Relaxed structures: P42/nmc HfO2(001) on P4/nmm Bi2OS2(001)

5 cells of HfO2(001) on 4 of Bi2OS2(001), with [2-10] along [100]; the film is strained by −0.9% and −0.9% in the plane and +0.6% along its normal. The learned potential PET-MAD placed the film on the substrate, for up to three pairs of terminations. DFT then relaxed up to 6 Å on each side of the interface, with the rest of the substrate held and the rest of the film rigid, and the same atoms of each slab alone.

The interface (32 Bi, 35 Hf, 86 O and 32 S atoms), relaxed in r2SCAN+rVV10:
185
Lattice="7.9017 0 0 0 7.9017 0 0 0 60.48" pbc="T T F"
S 0.004 1.98 7.842
S 3.955 1.98 7.842
S 0.004 5.93 7.842
S 3.955 5.93 7.842
Bi 1.967 0.002 8.185
Bi 5.918 0.002 8.185
Bi 1.967 3.952 8.185
Bi 5.918 3.952 8.185
S 1.976 0.002 10.67
S 5.927 0.002 10.67
S 1.976 3.952 10.67
S 5.927 3.952 10.67
Bi 0 1.975 12.005
Bi 3.951 1.975 12.005
Bi 0 5.926 12.005
Bi 3.951 5.926 12.005
O 0 0 13.26
O 3.951 0 13.26
O 1.975 1.975 13.26
O 5.926 1.975 13.26
O 0 3.951 13.26
O 3.951 3.951 13.26
O 1.975 5.926 13.26
O 5.926 5.926 13.26
Bi 1.975 0 14.515
Bi 5.926 0 14.515
Bi 1.975 3.951 14.515
Bi 5.926 3.951 14.515
S 0 1.975 15.866
S 3.951 1.975 15.866
S 0 5.926 15.866
S 3.951 5.926 15.866
Bi 0 1.975 18.37
Bi 3.951 1.975 18.37
Bi 0 5.926 18.37
Bi 3.951 5.926 18.37
S 1.975 0 18.731
S 5.926 0 18.731
S 1.975 3.951 18.731
S 5.926 3.951 18.731
S 0 1.975 21.709
S 3.951 1.975 21.709
S 0 5.926 21.709
S 3.951 5.926 21.709
Bi 1.975 0 22.07
Bi 5.926 0 22.07
Bi 1.975 3.951 22.07
Bi 5.926 3.951 22.07
S 1.975 0 24.574
S 5.926 0 24.574
S 1.975 3.951 24.574
S 5.926 3.951 24.574
Bi 0 1.975 25.925
Bi 3.951 1.975 25.925
Bi 0 5.926 25.925
Bi 3.951 5.926 25.925
O 0 0 27.18
O 3.951 0 27.18
O 1.975 1.975 27.18
O 5.926 1.975 27.18
O 0 3.951 27.18
O 3.951 3.951 27.18
O 1.975 5.926 27.18
O 5.926 5.926 27.18
Bi 1.975 0 28.435
Bi 5.926 0 28.435
Bi 1.975 3.951 28.435
Bi 5.926 3.951 28.435
S 3.963 6.013 29.741
S 3.95 1.876 29.762
S 7.888 1.855 29.847
S 0.013 6.024 29.806
S 5.964 3.951 31.923
S 1.978 3.949 31.96
Bi 3.98 5.894 32.233
Bi 3.882 1.957 32.262
Bi 7.827 1.98 32.328
Bi 0.078 5.843 32.275
S 2.047 7.873 32.849
S 5.89 0.039 32.944
O 3.237 1.937 35.037
O 6.361 3.337 35.042
O 1.468 4.944 35.004
O 4.617 6.194 34.992
O 7.897 0.241 35.103
Hf 6.186 7.287 35.726
Hf 1.613 0.991 35.939
Hf 3.032 5.644 36.027
Hf 4.798 2.59 36.055
Hf 7.86 4.173 36.052
O 7.107 5.871 36.835
O 5.614 0.935 36.859
O 0.895 2.619 36.9
O 2.43 7.334 36.88
O 3.923 4.129 37.022
O 3.231 1.771 37.645
O 6.354 3.392 37.645
O 1.544 4.963 37.648
O 4.715 6.506 37.61
O 0.211 0.325 37.697
Hf 3.885 0.134 38.611
Hf 7.068 1.735 38.623
Hf 2.313 3.308 38.608
Hf 5.421 4.93 38.634
Hf 0.699 6.533 38.619
O 5.472 0.951 39.608
O 0.72 2.557 39.637
O 7.03 5.72 39.606
O 2.309 7.275 39.634
O 3.869 4.128 39.657
O 7.821 0.171 40.219
O 3.079 1.755 40.21
O 6.238 3.335 40.216
O 1.496 4.92 40.22
O 4.669 6.484 40.203
Hf 1.501 0.961 41.233
Hf 4.662 2.541 41.233
Hf 7.822 4.121 41.233
Hf 3.082 5.702 41.233
Hf 6.242 7.282 41.233
O 5.452 0.961 42.277
O 0.711 2.541 42.277
O 3.872 4.121 42.277
O 7.032 5.702 42.277
O 2.291 7.282 42.277
O 7.822 0.17 42.78
O 3.082 1.751 42.78
O 6.242 3.331 42.78
O 1.501 4.911 42.78
O 4.662 6.492 42.78
Hf 3.872 0.17 43.824
Hf 7.032 1.751 43.824
Hf 2.291 3.331 43.824
Hf 5.452 4.911 43.824
Hf 0.711 6.492 43.824
O 5.452 0.961 44.868
O 0.711 2.541 44.868
O 3.872 4.121 44.868
O 7.032 5.702 44.868
O 2.291 7.282 44.868
O 7.822 0.17 45.37
O 3.082 1.751 45.37
O 6.242 3.331 45.37
O 1.501 4.911 45.37
O 4.662 6.492 45.37
Hf 1.501 0.961 46.414
Hf 4.662 2.541 46.414
Hf 7.822 4.121 46.414
Hf 3.082 5.702 46.414
Hf 6.242 7.282 46.414
O 5.457 0.963 47.436
O 0.716 2.543 47.436
O 3.877 4.124 47.436
O 7.037 5.704 47.436
O 2.296 7.284 47.436
O 7.825 0.17 48.026
O 3.084 1.75 48.026
O 6.245 3.331 48.026
O 1.504 4.911 48.026
O 4.664 6.491 48.026
Hf 3.859 0.164 49.034
Hf 7.019 1.744 49.034
Hf 2.278 3.324 49.034
Hf 5.439 4.904 49.034
Hf 0.698 6.485 49.034
O 5.446 0.945 50.019
O 0.705 2.526 50.019
O 3.865 4.106 50.019
O 7.026 5.686 50.019
O 2.285 7.266 50.019
O 7.816 0.153 50.737
O 3.075 1.734 50.737
O 6.236 3.314 50.737
O 1.495 4.894 50.737
O 4.656 6.475 50.737
Hf 1.493 0.945 51.685
Hf 4.654 2.525 51.685
Hf 7.815 4.105 51.685
Hf 3.074 5.686 51.685
Hf 6.234 7.266 51.685
O 5.444 0.944 52.641
O 0.703 2.524 52.641
O 3.863 4.105 52.641
O 7.024 5.685 52.641
O 2.283 7.265 52.641

The strained slab of P42/nmc HfO2(001) alone (35 Hf and 70 O atoms), relaxed in r2SCAN+rVV10:
105
Lattice="7.9017 0 0 0 7.9017 0 0 0 30.72" pbc="T T F"
O 7.841 0.154 6.556
O 3.1 1.733 6.556
O 6.261 3.314 6.556
O 1.52 4.894 6.556
O 4.68 6.475 6.556
Hf 1.517 0.942 7.507
Hf 4.677 2.522 7.507
Hf 7.838 4.103 7.508
Hf 3.098 5.683 7.508
Hf 6.258 7.264 7.508
O 5.481 0.949 8.455
O 0.741 2.529 8.455
O 3.902 4.11 8.455
O 7.062 5.69 8.455
O 2.32 7.27 8.455
O 7.857 0.161 9.17
O 3.117 1.741 9.17
O 6.278 3.322 9.171
O 1.536 4.902 9.17
O 4.696 6.482 9.17
Hf 3.903 0.16 10.152
Hf 7.064 1.74 10.153
Hf 2.323 3.32 10.152
Hf 5.483 4.901 10.152
Hf 0.743 6.481 10.152
O 5.486 0.944 11.163
O 0.745 2.525 11.163
O 3.906 4.105 11.162
O 7.066 5.686 11.163
O 2.325 7.266 11.162
O 7.855 0.155 11.748
O 3.114 1.735 11.748
O 6.275 3.315 11.749
O 1.534 4.896 11.749
O 4.695 6.476 11.748
Hf 1.527 0.96 12.77
Hf 4.687 2.54 12.77
Hf 7.848 4.121 12.77
Hf 3.107 5.701 12.77
Hf 6.268 7.281 12.77
O 5.478 0.96 13.814
O 0.737 2.54 13.814
O 3.897 4.121 13.814
O 7.058 5.701 13.814
O 2.317 7.281 13.814
O 7.848 0.17 14.316
O 3.107 1.75 14.316
O 6.268 3.331 14.316
O 1.527 4.911 14.316
O 4.687 6.491 14.316
Hf 3.897 0.17 15.36
Hf 7.058 1.75 15.36
Hf 2.317 3.331 15.36
Hf 5.478 4.911 15.36
Hf 0.737 6.491 15.36
O 5.478 0.96 16.404
O 0.737 2.54 16.404
O 3.897 4.121 16.404
O 7.058 5.701 16.404
O 2.317 7.281 16.404
O 7.848 0.17 16.907
O 3.107 1.75 16.907
O 6.268 3.331 16.907
O 1.527 4.911 16.907
O 4.687 6.491 16.907
Hf 1.527 0.96 17.951
Hf 4.687 2.54 17.951
Hf 7.848 4.121 17.951
Hf 3.107 5.701 17.951
Hf 6.268 7.281 17.951
O 5.483 0.963 18.972
O 0.742 2.543 18.972
O 3.902 4.123 18.972
O 7.063 5.704 18.972
O 2.322 7.284 18.972
O 7.851 0.17 19.562
O 3.11 1.75 19.562
O 6.27 3.33 19.562
O 1.529 4.911 19.562
O 4.69 6.491 19.562
Hf 3.884 0.163 20.571
Hf 7.045 1.744 20.571
Hf 2.304 3.324 20.571
Hf 5.465 4.904 20.571
Hf 0.724 6.484 20.571
O 5.471 0.945 21.555
O 0.73 2.525 21.555
O 3.891 4.106 21.555
O 7.052 5.686 21.555
O 2.311 7.266 21.555
O 7.842 0.153 22.273
O 3.101 1.734 22.273
O 6.262 3.314 22.273
O 1.521 4.894 22.273
O 4.681 6.475 22.273
Hf 1.519 0.944 23.221
Hf 4.68 2.525 23.221
Hf 7.84 4.105 23.221
Hf 3.099 5.685 23.221
Hf 6.26 7.266 23.221
O 5.469 0.944 24.177
O 0.728 2.524 24.177
O 3.889 4.104 24.177
O 7.05 5.685 24.177
O 2.309 7.265 24.177
